Relaxed point defects in Cd2Zn3S2Se3 (P21)

Each is one defect in a periodic cell, named by the atoms that it adds and removes. Nearby atoms may have rearranged, and its site needn't be the most stable one. Unless it was free, the lattice is the bulk crystal's, which may come from another functional.

One interstitial Cd atom (Cd13S12Se18Zn18, charge +1, atomic moments summing to 0.6 μB), relaxed in r2SCAN:
61
Lattice="-7.0122 -6.652 0.017 -3.4821 6.652 -10.1446 3.53 -6.652 -10.1617" pbc="T T T"
Zn -4.091 -3.349 -19.278
Cd -6.361 -6.537 -19.223
Se -3.004 -4.196 -17.259
Zn -2.758 -0.052 -17.267
Cd -0.541 -3.239 -17.216
S -0.57 -0.679 -17.141
Se -4.144 -7.526 -15.384
Se -4.133 -0.895 -15.339
Zn -6.425 -6.654 -15.213
Zn -4.02 -3.368 -15.202
Se 0.677 -4.201 -15.085
Se -6.312 -4.21 -15.035
Cd -2.905 -6.529 -13.296
S -2.825 -3.993 -13.316
S -2.846 2.66 -13.304
Zn -7.628 -3.354 -13.162
Zn -0.6 -3.323 -13.199
Se -0.474 -0.875 -13.209
Cd -2.915 0.118 -13.219
Se -7.513 -0.898 -13.098
S -4.219 -7.372 -11.282
Cd -4.137 -3.169 -11.298
Cd -4.115 -9.926 -11.242
Zn 0.653 -6.654 -11.179
Zn -6.415 -6.636 -11.188
Se 0.445 -4.205 -11.157
S -4.15 -0.642 -11.151
Cd -4.084 3.459 -11.211
Se -6.556 -4.192 -11.129
Zn -6.356 0.017 -11.13
Se -6.529 2.461 -11.125
Cd -3.008 -6.657 -9.282
S -2.83 -10.644 -9.167
Se -0.434 -7.544 -9.171
S -2.885 -3.949 -9.185
Zn -0.617 -3.268 -9.186
Se -0.448 -0.845 -9.167
Zn -7.639 -3.318 -9.111
Se -7.444 -0.872 -9.137
Cd -2.911 0.131 -9.071
S -2.842 2.67 -9.14
Zn -6.409 -6.656 -7.103
Cd -1.811 -5.412 -7.081
Se -6.552 -4.202 -7.093
Se 0.601 -4.121 -7.123
Cd -4.159 -3.142 -7.053
Zn -6.398 0.004 -7.105
Cd -3.904 -9.837 -7.039
S -4.174 -7.319 -6.971
S -4.154 -0.626 -6.974
Se -0.668 -0.851 -5.22
Zn -7.585 -3.317 -5.052
Zn -2.965 0.009 -5.074
Zn -3.033 -6.726 -4.952
Zn -0.518 -3.267 -5.018
Se -2.884 -4.153 -4.853
S -6.382 -3.993 -3.168
Cd -6.476 -6.531 -3.07
Se -3.99 -0.855 -3.021
Zn -4.198 -3.279 -2.919
S -0.664 -0.653 -0.998

One interstitial Zn atom (Cd12S12Se18Zn19, charge +2), relaxed in r2SCAN:
61
Lattice="-7.0122 -6.652 0.017 -3.4821 6.652 -10.1446 3.53 -6.652 -10.1617" pbc="T T T"
Zn -4.131 -3.307 -19.281
Cd -6.365 -6.534 -19.212
Se -3.092 -4.253 -17.256
Zn -2.869 0.014 -17.27
Cd -0.825 -3.08 -17.177
S -0.609 -0.613 -17.132
Se -4.111 -7.521 -15.362
Se -4.119 -0.885 -15.38
Zn -6.411 -6.652 -15.223
Zn -4.077 -3.32 -15.205
Se -6.341 -4.218 -15.071
Se 0.715 -4.224 -15.11
S -2.843 -4.017 -13.347
Cd -2.899 0.1 -13.277
S -2.823 2.646 -13.311
Cd -2.893 -6.561 -13.218
Zn -7.608 -3.324 -13.194
Se -7.444 -0.888 -13.175
Se -0.429 -0.863 -13.19
Zn -0.727 -3.237 -13.007
Cd -4.088 -3.241 -11.252
Cd -4.167 3.474 -11.35
Cd -4.075 -9.855 -11.2
Zn 0.667 -6.664 -11.169
Se -6.528 -4.226 -11.18
Se 0.491 -4.207 -11.168
S -4.149 -0.696 -11.214
Zn -6.354 -0.006 -11.177
S -4.12 -7.324 -11.147
Zn -6.326 -6.674 -11.15
Se -6.536 2.439 -11.101
Zn -7.535 -3.248 -9.256
Se -0.412 -7.53 -9.161
S -2.838 -4.014 -9.173
Se -0.425 -0.89 -9.164
Cd -2.916 -0.016 -9.17
S -2.845 -10.659 -9.14
Cd -2.871 -6.568 -9.067
Zn -0.613 -3.354 -9.142
Se -7.432 -0.856 -9.146
S -2.817 2.626 -9.051
Cd -4.066 -9.901 -7.057
Zn -6.323 -6.772 -7.104
Se -6.453 -4.228 -7.105
Se 0.479 -4.196 -7.121
Zn -6.367 -0.043 -7.1
Zn -1.812 2.125 -7.074
S -4.106 -7.348 -6.983
Cd -3.816 -3.155 -7.043
S -4.114 -0.645 -6.985
Se -0.631 -0.894 -5.217
Zn -2.934 -6.699 -5.083
Zn -0.543 -3.365 -5.066
Zn -2.938 -0.096 -5.034
Se -2.839 -4.241 -4.899
Zn -7.432 -3.249 -4.915
Cd -6.413 -6.583 -3.062
S -6.326 -4.032 -3.095
Zn -4.103 -3.349 -3.003
Se -3.973 -0.898 -3.006
S -0.639 -0.681 -0.99

One interstitial Zn atom (Cd12S12Se18Zn19, charge +1, atomic moments summing to 0.6 μB), relaxed in r2SCAN:
61
Lattice="-7.0122 -6.652 0.017 -3.4821 6.652 -10.1446 3.53 -6.652 -10.1617" pbc="T T T"
Zn -4.097 -3.319 -19.277
Cd -6.378 -6.517 -19.214
Se -3.019 -4.209 -17.255
Zn -2.861 0.007 -17.267
Cd -0.652 -3.123 -17.205
S -0.611 -0.615 -17.133
Se -4.129 -7.497 -15.357
Se -4.119 -0.877 -15.373
Zn -6.427 -6.639 -15.218
Zn -4.04 -3.323 -15.205
Se -6.325 -4.198 -15.071
Se 0.686 -4.176 -15.079
S -2.828 -3.994 -13.328
Cd -2.897 0.115 -13.264
S -2.815 2.656 -13.305
Cd -2.897 -6.538 -13.227
Zn -7.599 -3.322 -13.18
Se -7.448 -0.875 -13.177
Se -0.44 -0.857 -13.187
Zn -0.644 -3.278 -13.101
Cd -4.098 3.461 -11.26
Cd -4.068 -9.858 -11.215
S -4.122 -7.315 -11.151
Zn -6.331 -6.654 -11.166
Zn 0.668 -6.654 -11.171
Se 0.496 -4.201 -11.158
Cd -4.085 -3.238 -11.238
S -4.15 -0.687 -11.2
Zn -6.358 0.017 -11.179
Se -6.538 -4.199 -11.142
Se -6.529 2.464 -11.127
Se -0.419 -7.526 -9.16
S -2.829 -4.003 -9.16
Zn -7.602 -3.259 -9.178
Se -0.407 -0.904 -9.185
Se -7.445 -0.841 -9.155
S -2.832 -10.632 -9.136
Cd -2.877 -6.554 -9.068
Zn -0.603 -3.358 -9.138
Cd -2.926 -0.016 -9.146
S -2.836 2.669 -9.103
Cd -4.063 -9.874 -7.053
Zn -6.347 -6.726 -7.11
Se -6.483 -4.178 -7.098
Se 0.49 -4.194 -7.112
Zn -6.397 -0.011 -7.105
Zn -1.811 1.465 -7.091
S -4.119 -7.317 -6.974
Cd -3.934 -3.219 -7.037
S -4.174 -0.696 -6.973
Se -0.627 -0.89 -5.198
Zn -2.928 -6.668 -5.076
Zn -0.528 -3.356 -5.053
Zn -2.959 -0.06 -5.059
Zn -7.512 -3.257 -4.985
Se -2.822 -4.219 -4.895
Cd -6.416 -6.55 -3.057
S -6.345 -3.998 -3.143
Zn -4.116 -3.327 -3.02
Se -3.974 -0.875 -3.017
S -0.646 -0.66 -0.999

S in place of one Cd atom (Cd11S13Se18Zn18, charge +2), relaxed in r2SCAN:
60
Lattice="-7.0122 -6.652 0.017 -3.4821 6.652 -10.1446 3.53 -6.652 -10.1617" pbc="T T T"
Zn -4.101 -3.341 -19.285
Cd -6.39 -6.508 -19.228
Se -3.003 -4.173 -17.25
Cd -0.537 -3.221 -17.239
Zn -2.792 -0.002 -17.25
S -0.545 -0.666 -17.124
Se -4.125 -0.854 -15.387
Se -4.062 -7.521 -15.187
Zn -6.485 -6.588 -15.185
Zn -4.054 -3.296 -15.222
Se -6.331 -4.177 -15.085
Se 0.675 -4.191 -15.088
S -2.869 -3.902 -13.331
S -2.82 2.677 -13.322
S -3.035 -6.697 -13.178
Zn -0.622 -3.353 -13.203
Zn -7.603 -3.32 -13.178
Se -7.413 -0.877 -13.152
Se -0.493 -0.888 -13.212
Cd -2.97 0.139 -13.239
S -4.021 -7.33 -11.533
Cd -4.066 -10.115 -11.285
Zn -6.535 -6.551 -11.237
Zn 0.626 -6.646 -11.179
Se 0.447 -4.189 -11.168
Cd -4.076 -3.175 -11.236
Cd -4.062 3.437 -11.224
Se -6.523 -4.152 -11.124
S -4.125 -0.648 -11.126
Zn -6.341 0.009 -11.112
Se -6.52 2.459 -11.119
S -2.853 -10.598 -9.151
Se -0.393 -7.54 -9.153
S -2.837 -3.967 -9.159
Se -0.331 -0.865 -9.188
Zn -7.641 -3.305 -9.097
Zn -0.606 -3.315 -9.13
Se -7.455 -0.851 -9.068
Cd -2.828 0.117 -9.081
S -2.826 2.659 -9.142
Cd -2.736 -6.45 -8.903
Cd -4.096 -9.859 -7.059
Zn -6.384 -6.603 -7.086
Se 0.485 -4.203 -7.13
Se -6.526 -4.15 -7.085
Zn -6.287 0.066 -7.12
S -4.153 -7.304 -6.998
Cd -4.055 -3.215 -7.047
S -4.105 -0.663 -6.992
Se -0.666 -0.88 -5.233
Zn -2.947 -6.659 -5.085
Zn -0.528 -3.339 -5.074
Zn -2.949 0.02 -5.103
Zn -7.558 -3.434 -5.006
Se -2.82 -4.209 -4.944
S -6.319 -4.077 -3.18
Cd -6.404 -6.648 -3.09
Zn -4.093 -3.426 -3.029
Se -4.011 -0.944 -3.049
S -0.687 -0.654 -1.023

S in place of one Cd atom (Cd11S13Se18Zn18, charge +1, atomic moments summing to 0.7 μB), relaxed in r2SCAN:
60
Lattice="-7.0122 -6.652 0.017 -3.4821 6.652 -10.1446 3.53 -6.652 -10.1617" pbc="T T T"
Zn -4.084 -3.334 -19.282
Cd -6.36 -6.52 -19.199
Zn -2.819 0.013 -17.273
Se -3.001 -4.174 -17.238
Cd -0.533 -3.22 -17.217
S -0.58 -0.662 -17.128
Se -4.136 -0.845 -15.405
Se -4.169 -7.574 -15.19
Zn -6.521 -6.57 -15.192
Zn -4.008 -3.288 -15.176
Se -6.312 -4.16 -15.08
Se 0.69 -4.2 -15.089
S -2.802 -3.876 -13.331
S -2.825 2.675 -13.322
S -3.309 -6.782 -13.169
Zn -7.605 -3.323 -13.175
Zn -0.595 -3.317 -13.202
Se -7.412 -0.875 -13.156
Se -0.516 -0.85 -13.214
Cd -2.989 0.128 -13.242
S -4.21 -7.426 -11.432
Cd -4.056 -10.088 -11.268
Cd -4.054 -3.182 -11.285
Zn -6.486 -6.575 -11.231
Zn 0.678 -6.645 -11.212
Se 0.464 -4.189 -11.164
Cd -4.062 3.452 -11.226
Se -6.513 -4.155 -11.128
S -4.137 -0.644 -11.118
Zn -6.347 0.015 -11.108
Se -6.514 2.461 -11.122
Se -0.391 -7.53 -9.182
S -2.843 -3.984 -9.179
Se -0.384 -0.86 -9.191
S -2.828 -10.618 -9.138
Zn -7.627 -3.315 -9.106
Zn -0.613 -3.315 -9.145
Cd -2.865 0.132 -9.064
S -2.827 2.674 -9.136
Cd -2.77 -6.483 -9.008
Se -7.427 -0.858 -9.039
Cd -4.075 -9.862 -7.059
Zn -6.37 -6.637 -7.12
Se -6.508 -4.176 -7.1
Se 0.494 -4.189 -7.141
Cd -4.044 -3.222 -7.064
Zn -6.286 0.06 -7.064
S -4.133 -7.303 -7.032
S -4.102 -0.669 -6.962
Se -0.62 -0.876 -5.242
Zn -2.947 -6.653 -5.098
Zn -0.525 -3.335 -5.079
Zn -2.916 0 -5.066
Zn -7.545 -3.462 -5.019
Se -2.818 -4.207 -4.95
S -6.293 -4.042 -3.175
Cd -6.396 -6.603 -3.087
Zn -4.06 -3.337 -3.035
Se -3.917 -0.908 -3.041
S -0.626 -0.645 -0.999

S in place of one Zn atom (Cd12S13Se18Zn17, charge +2), loosely relaxed in r2SCAN:
60
Lattice="-7.0122 -6.652 0.017 -3.4821 6.652 -10.1446 3.53 -6.652 -10.1617" pbc="T T T"
Zn -4.1 -3.334 -19.286
Cd -6.368 -6.542 -19.228
Se -3 -4.197 -17.272
Zn -2.844 -0.007 -17.273
Cd -0.553 -3.219 -17.229
S -0.611 -0.666 -17.149
Se -4.127 -7.541 -15.395
Se -4.091 -0.874 -15.36
Zn -6.366 -6.595 -15.33
Zn -4.017 -3.326 -15.234
Se -6.311 -4.186 -15.074
Se 0.681 -4.205 -15.107
Cd -2.885 -6.507 -13.359
S -2.841 -3.984 -13.316
S -2.827 2.686 -13.325
Zn -0.592 -3.44 -13.199
Zn -7.63 -3.287 -13.235
Se -7.444 -0.854 -13.169
Se -0.422 -0.926 -13.249
Cd -2.936 0.162 -13.239
Cd -4.084 -10.08 -11.232
S -4.299 -7.346 -11.155
S -6.306 -6.727 -11.158
Zn 0.651 -6.683 -11.18
Cd -4.036 -3.158 -11.233
S -4.107 -0.635 -11.152
Zn -6.34 0.02 -11.158
Cd -4.086 3.456 -11.231
Se 0.446 -4.218 -11.147
Se -6.533 -4.023 -11.136
Se -6.534 2.468 -11.134
Se -0.458 -7.525 -9.169
S -2.841 -10.634 -9.132
S -2.857 -3.967 -9.141
Zn -0.612 -3.432 -9.113
Zn -7.655 -3.293 -9.056
Se -7.429 -0.859 -9.147
Se -0.405 -0.927 -9.062
Cd -2.927 0.161 -9.062
S -2.835 2.679 -9.146
Cd -2.848 -6.475 -8.95
Cd -4.07 -9.878 -7.054
Se -6.516 -4.174 -7.086
Se 0.495 -4.207 -7.105
Zn -6.355 0.008 -7.118
S -4.118 -7.326 -6.955
Zn -6.304 -6.586 -7.004
Cd -4.064 -3.195 -7.023
S -4.124 -0.655 -6.979
Se -0.664 -0.88 -5.249
Zn -2.909 -6.656 -5.061
Zn -0.557 -3.337 -5.07
Zn -2.961 0 -5.072
Zn -7.574 -3.344 -5.038
Se -2.842 -4.207 -4.922
S -6.359 -3.992 -3.169
Cd -6.434 -6.557 -3.101
Zn -4.12 -3.339 -3.025
Se -4.008 -0.877 -3.019
S -0.658 -0.648 -1.024

Se in place of one Cd atom (Cd11S12Se19Zn18, charge +2), loosely relaxed in r2SCAN:
60
Lattice="-7.0122 -6.652 0.017 -3.4821 6.652 -10.1446 3.53 -6.652 -10.1617" pbc="T T T"
Zn -4.104 -3.327 -19.292
Cd -6.385 -6.515 -19.233
Se -2.986 -4.18 -17.274
Cd -0.532 -3.206 -17.258
Zn -2.814 -0.005 -17.244
S -0.567 -0.663 -17.141
Se -4.117 -0.89 -15.365
Se -4.065 -7.504 -15.287
Zn -4.073 -3.334 -15.273
Zn -6.485 -6.623 -15.204
Se -6.336 -4.202 -15.077
Se 0.683 -4.175 -15.103
S -2.846 -4 -13.333
S -2.825 2.669 -13.322
Se -2.93 -6.56 -13.172
Zn -7.611 -3.318 -13.178
Zn -0.56 -3.33 -13.193
Se -7.435 -0.874 -13.166
Se -0.471 -0.886 -13.195
Cd -2.94 0.136 -13.24
S -4.087 -7.321 -11.26
Cd -4.063 -9.997 -11.239
Zn -6.423 -6.608 -11.2
Se 0.46 -4.178 -11.155
Cd -4.115 -3.19 -11.188
S -4.127 -0.668 -11.151
Cd -4.066 3.438 -11.23
Zn 0.651 -6.617 -11.125
Se -6.539 -4.184 -11.139
Zn -6.346 0.004 -11.143
Se -6.526 2.465 -11.128
S -2.831 -3.987 -9.158
Se -0.36 -0.868 -9.171
S -2.825 2.655 -9.153
S -2.845 -10.615 -9.133
Se -0.414 -7.529 -9.144
Zn -7.632 -3.318 -9.112
Zn -0.614 -3.314 -9.118
Se -7.451 -0.863 -9.104
Cd -2.84 0.116 -9.103
Cd -2.826 -6.504 -8.993
Zn -6.29 0.054 -7.159
Cd -4.1 -9.864 -7.052
Zn -6.386 -6.631 -7.079
Se -6.523 -4.17 -7.093
Se 0.476 -4.206 -7.118
Cd -4.054 -3.228 -7.058
S -4.152 -7.31 -6.985
S -4.106 -0.672 -7.014
Se -0.669 -0.876 -5.212
Zn -2.931 0.047 -5.164
Zn -2.94 -6.663 -5.085
Zn -0.535 -3.337 -5.068
Zn -7.54 -3.411 -5.026
Se -2.83 -4.203 -4.939
S -6.349 -4.032 -3.158
Cd -6.417 -6.6 -3.078
Se -4.013 -0.89 -3.05
Zn -4.119 -3.436 -3.032
S -0.686 -0.66 -1.022

Cd in place of one S atom (Cd13S11Se18Zn18, charge +2), relaxed in r2SCAN:
60
Lattice="-7.0122 -6.652 0.017 -3.4821 6.652 -10.1446 3.53 -6.652 -10.1617" pbc="T T T"
Zn -3.483 -3.152 -19.262
Cd -6.405 -7.005 -19.198
Se -2.991 -4.2 -17.206
Zn -2.85 0.022 -17.232
Cd -0.498 -3.245 -17.132
S -0.632 -0.666 -17.085
Se -4.114 -7.513 -15.358
Se -4.135 -0.826 -15.361
Zn -6.401 -6.66 -15.197
Zn -4.053 -3.245 -15.186
Se -6.314 -4.203 -15.054
Se 0.715 -4.19 -15.028
S -2.812 2.668 -13.354
S -2.864 -3.953 -13.324
Cd -2.902 -6.488 -13.248
Zn -0.649 -3.291 -13.197
Se -7.442 -0.856 -13.18
Se -0.43 -0.849 -13.174
Cd -2.892 0.118 -13.23
Zn -7.603 -3.304 -13.137
Cd -4.334 -9.728 -11.618
Cd -4.06 3.42 -11.291
Zn 0.654 -6.622 -11.205
Cd -4.074 -3.169 -11.214
Zn -6.326 -0.01 -11.183
Se -6.557 2.461 -11.177
S -4.123 -7.292 -11.147
Zn -6.353 -6.602 -11.148
Se -6.522 -4.159 -11.126
Se 0.408 -4.183 -11.137
S -4.114 -0.627 -11.14
Se -0.421 -7.467 -9.155
Se -0.435 -0.825 -9.16
Cd -2.759 -10.618 -9.146
Cd -2.917 -6.502 -9.057
S -2.84 -3.984 -9.144
Zn -7.624 -3.319 -9.118
Zn -0.651 -3.247 -9.128
Se -7.399 -0.842 -9.14
Cd -2.887 0.178 -9.065
S -2.862 2.743 -9.137
Zn -6.4 -6.604 -7.108
Se -6.509 -4.161 -7.115
Se 0.435 -4.187 -7.132
Cd -4.056 -3.178 -7.066
Zn -6.347 -0.022 -7.077
S -4.145 -7.262 -6.969
S -4.117 -0.63 -6.982
Cd -4.297 -9.731 -6.706
Se -0.638 -0.855 -5.233
Zn -2.936 -6.601 -5.067
Zn -7.539 -3.317 -5.084
Zn -0.579 -3.301 -5.054
Zn -2.929 0.018 -5.088
Se -2.857 -4.164 -4.925
S -6.322 -3.991 -3.188
Cd -6.407 -6.547 -3.112
Zn -4.123 -3.237 -3.059
Se -3.982 -0.819 -3.037
S -0.67 -0.653 -1.049

Cd in place of one S atom (Cd13S11Se18Zn18, charge +4), loosely relaxed in r2SCAN:
60
Lattice="-7.0122 -6.652 0.017 -3.4821 6.652 -10.1446 3.53 -6.652 -10.1617" pbc="T T T"
Zn -4.053 -3.355 -19.328
Cd -6.28 -6.525 -19.24
Zn -2.775 0.001 -17.358
Se -2.925 -4.256 -17.309
Cd -0.511 -3.178 -17.261
S -0.587 -0.668 -17.206
Zn -4.412 -3.287 -15.807
Se -4.172 -7.563 -15.434
Zn -6.438 -6.703 -15.325
Se -4.085 -0.887 -15.345
Se 0.707 -4.24 -15.175
Se -6.388 -4.262 -15.031
Cd -2.882 -2.143 -13.293
S -2.84 3.03 -13.325
Cd -2.885 -7.274 -13.23
Zn -7.568 -3.185 -13.185
Se -0.518 -0.882 -13.209
Se -7.443 -0.795 -13.171
Cd -3.116 0.688 -13.183
Zn 0.158 -3.235 -13.149
S -4.044 -0.803 -11.276
Se -6.709 -4.268 -11.17
Zn -6.343 -0.005 -11.17
Cd -4.024 -9.947 -11.112
S -4.176 -7.353 -11.124
Zn -6.371 -6.703 -11.085
Zn 0.677 -6.682 -11.139
Se 0.477 -4.222 -11.066
Se -6.465 2.424 -11.136
Cd -4.116 3.593 -11.138
Cd -4.489 -3.248 -10.548
Se -0.423 -7.562 -9.154
Se -7.38 -0.929 -9.178
S -2.885 2.608 -9.161
S -2.778 -10.65 -9.056
Zn -7.711 -3.356 -9.078
Zn -0.612 -3.284 -9.082
Se -0.432 -0.881 -9.129
Cd -2.876 -6.621 -9.046
S -2.788 -4.063 -9.039
Cd -2.86 0.094 -9.031
Cd -4.146 -9.894 -7.065
Zn -6.334 -6.646 -7.101
Se -6.485 -4.212 -7.148
Se 0.456 -4.232 -7.097
Zn -6.361 -0.077 -7.132
S -4.116 -7.358 -6.962
Cd -4.047 -3.241 -6.952
S -4.14 -0.7 -6.998
Se -0.637 -0.799 -5.251
Zn -3.017 -6.622 -5.082
Zn -7.519 -3.388 -5.117
Zn -0.58 -3.211 -5.145
Zn -2.946 -0.051 -5.12
Se -2.786 -4.22 -4.886
Cd -6.457 -6.49 -3.094
S -6.36 -3.916 -3.147
Zn -4.079 -3.371 -3.006
Se -3.875 -0.899 -3.024
S -0.624 -0.561 -0.997

Cd in place of one S atom (Cd13S11Se18Zn18, charge -2), loosely relaxed in r2SCAN:
60
Lattice="-7.0122 -6.652 0.017 -3.4821 6.652 -10.1446 3.53 -6.652 -10.1617" pbc="T T T"
Cd -6.034 -5.895 -19.635
Zn -3.929 -3.97 -19.122
S -0.505 -0.479 -17.369
Zn -2.797 -0.024 -17.374
Cd -0.379 -2.994 -17.255
Se -2.702 -4.239 -17.065
Se -4.14 -7.475 -15.385
Zn -6.467 -6.598 -15.36
Se -4.112 -0.837 -15.418
Zn -4.101 -3.3 -15.262
Se -6.377 -4.159 -15.094
Se 0.688 -4.181 -15.105
S -2.924 -3.951 -13.36
Zn -0.693 -3.307 -13.273
Se -0.42 -0.858 -13.272
Cd -2.875 0.11 -13.286
S -2.786 2.666 -13.331
Cd -2.938 -6.504 -13.222
Zn -7.564 -3.327 -13.16
Se -7.438 -0.867 -13.125
Cd -4.006 3.526 -11.25
S -4.149 -7.376 -11.217
Zn -6.32 -6.683 -11.195
Se 0.184 -4.242 -11.207
Cd -4.061 -3.272 -11.186
S -4.035 -0.709 -11.173
Zn -6.242 -0.027 -11.155
Se -6.389 2.428 -11.165
Cd -4.251 -10.2 -11.14
Zn 0.62 -6.67 -11.112
Se -6.533 -4.221 -11.132
Se -0.428 -7.709 -9.172
Zn -7.625 -3.287 -9.161
Se -0.418 -0.881 -9.161
S -2.819 2.659 -9.165
S -2.894 -4.123 -9.109
Zn -0.707 -3.345 -9.118
Se -7.334 -0.878 -9.148
Cd -2.87 0.121 -9.061
Cd -2.95 -6.772 -9.017
Cd -2.835 -9.898 -8.943
Zn -6.492 -6.542 -7.08
Se 0.374 -4.205 -7.093
Se -6.605 -4.109 -7.117
Zn -6.284 -0.047 -7.077
Cd -4.081 -3.324 -7.035
S -4.064 -0.743 -6.973
Cd -4.323 -9.527 -6.879
S -4.251 -6.94 -6.782
Se -0.652 -0.846 -5.186
Zn -2.953 0.006 -5.063
Zn -2.898 -6.55 -4.97
Zn -7.578 -3.268 -5.041
Zn -0.558 -3.306 -5.033
Se -2.842 -4.114 -4.832
S -6.372 -3.96 -3.205
Cd -6.432 -6.491 -3.051
Se -3.997 -0.846 -3.016
Zn -4.168 -3.294 -2.947
S -0.642 -0.623 -0.986

Cd in place of one S atom (Cd13S11Se18Zn18, charge -4), loosely relaxed in r2SCAN:
60
Lattice="-7.0122 -6.652 0.017 -3.4821 6.652 -10.1446 3.53 -6.652 -10.1617" pbc="T T T"
Zn -3.847 -3.201 -19.549
Cd -6.634 -6.401 -19.018
Se -3.008 -4.182 -17.312
Zn -2.806 0.106 -17.223
Cd -0.559 -3.331 -17.129
S -0.682 -0.814 -16.922
Se -4.144 -7.491 -15.384
Se -4.202 -0.809 -15.385
Zn -4.073 -3.27 -15.302
Zn -6.436 -6.592 -15.18
Se -6.327 -4.165 -15.062
Se 0.74 -4.216 -15.015
S -2.856 -3.889 -13.413
S -2.745 2.608 -13.396
Cd -2.876 -6.45 -13.319
Zn -7.567 -3.275 -13.21
Zn -0.642 -3.28 -13.187
Se -0.464 -0.821 -13.151
Cd -2.976 0.046 -13.206
Se -0.448 -7.464 -13.112
Se -7.452 -0.832 -13.122
Cd -4.044 -9.506 -11.342
Se -6.259 2.371 -11.307
Cd -3.916 3.478 -11.325
S -4.154 -6.743 -11.194
Zn 0.774 -6.477 -11.157
Se 0.456 -4.063 -11.195
Zn -6.422 -6.564 -11.122
Se -6.653 -4.109 -11.118
Cd -4.028 -3.561 -11.132
S -4.104 -0.857 -11.117
Zn -6.29 -0.079 -11.095
Cd -2.72 -10.557 -9.31
Se -0.215 -7.374 -9.157
S -2.779 -4.175 -9.069
Zn -0.664 -3.354 -9.134
Zn -7.701 -3.22 -9.12
Se -7.497 -0.822 -9.122
Se -0.422 -0.85 -9.112
Cd -2.905 0.08 -9.073
S -2.875 2.644 -9.124
Cd -2.962 -7.807 -9.037
Cd -4.073 -9.753 -7.157
Se -6.572 -4.118 -7.172
Se 0.437 -4.116 -7.064
Cd -4.038 -3.282 -7.135
Zn -6.386 0.032 -7.135
Zn -6.44 -6.563 -7.04
S -4.148 -0.679 -6.948
S -4.259 -7.062 -6.778
Se -0.668 -0.824 -5.154
Zn -7.535 -3.292 -5.116
Zn -2.988 -6.513 -5
Zn -0.552 -3.283 -5.044
Zn -2.968 -0.023 -5.033
Se -2.842 -4.07 -4.901
S -6.299 -3.926 -3.303
Cd -6.412 -6.42 -3.027
Zn -4.108 -3.28 -2.974
S -0.605 -0.691 -1.053

Cd in place of one S atom (Cd13S11Se18Zn18, charge +1, atomic moments summing to 0.5 μB), relaxed in r2SCAN:
60
Lattice="-7.0122 -6.652 0.017 -3.4821 6.652 -10.1446 3.53 -6.652 -10.1617" pbc="T T T"
Cd -6.444 -6.932 -19.253
Zn -3.59 -3.133 -19.187
Se -2.947 -4.185 -17.166
Zn -2.854 0.077 -17.242
Cd -0.477 -3.212 -17.14
S -0.629 -0.64 -17.11
Se -4.126 -7.494 -15.371
Se -4.136 -0.825 -15.374
Zn -6.412 -6.64 -15.204
Zn -4.066 -3.257 -15.161
Se -6.307 -4.208 -14.956
Se 0.713 -4.188 -15.039
S -2.862 -3.96 -13.306
S -2.824 2.671 -13.329
Cd -2.936 -6.507 -13.222
Zn -0.645 -3.291 -13.196
Se -7.449 -0.852 -13.171
Se -0.449 -0.85 -13.188
Cd -2.905 0.12 -13.238
Zn -7.616 -3.305 -13.1
Cd -4.154 -9.935 -11.453
Cd -4.116 3.401 -11.281
S -4.143 -7.368 -11.157
Zn -6.343 -6.639 -11.159
Zn 0.631 -6.596 -11.212
Se 0.399 -4.166 -11.159
Cd -4.072 -3.168 -11.202
Zn -6.352 0.015 -11.174
Se -6.516 -4.177 -11.106
S -4.137 -0.616 -11.14
Se -6.617 2.481 -11.13
Cd -2.755 -10.604 -9.175
Se -0.435 -7.433 -9.154
Se -0.445 -0.831 -9.165
Cd -2.966 -6.517 -9.077
S -2.834 -3.982 -9.131
Zn -7.628 -3.315 -9.126
Zn -0.63 -3.273 -9.117
Se -7.435 -0.831 -9.14
Cd -2.89 0.174 -9.064
S -2.866 2.739 -9.146
Zn -6.409 -6.615 -7.11
Se -6.516 -4.161 -7.138
Se 0.542 -4.133 -7.13
Zn -6.357 -0.006 -7.085
S -4.162 -7.244 -6.952
Cd -4.053 -3.197 -7.049
S -4.129 -0.64 -6.985
Cd -4.028 -9.774 -6.845
Se -0.649 -0.853 -5.233
Zn -2.944 -6.594 -5.069
Zn -7.556 -3.293 -5.122
Zn -0.526 -3.301 -5.077
Zn -2.939 0.019 -5.087
Se -2.814 -4.157 -4.914
S -6.316 -3.991 -3.3
Cd -6.413 -6.522 -3.118
Zn -4.135 -3.252 -3.064
Se -4 -0.824 -3.043
S -0.703 -0.685 -1.087
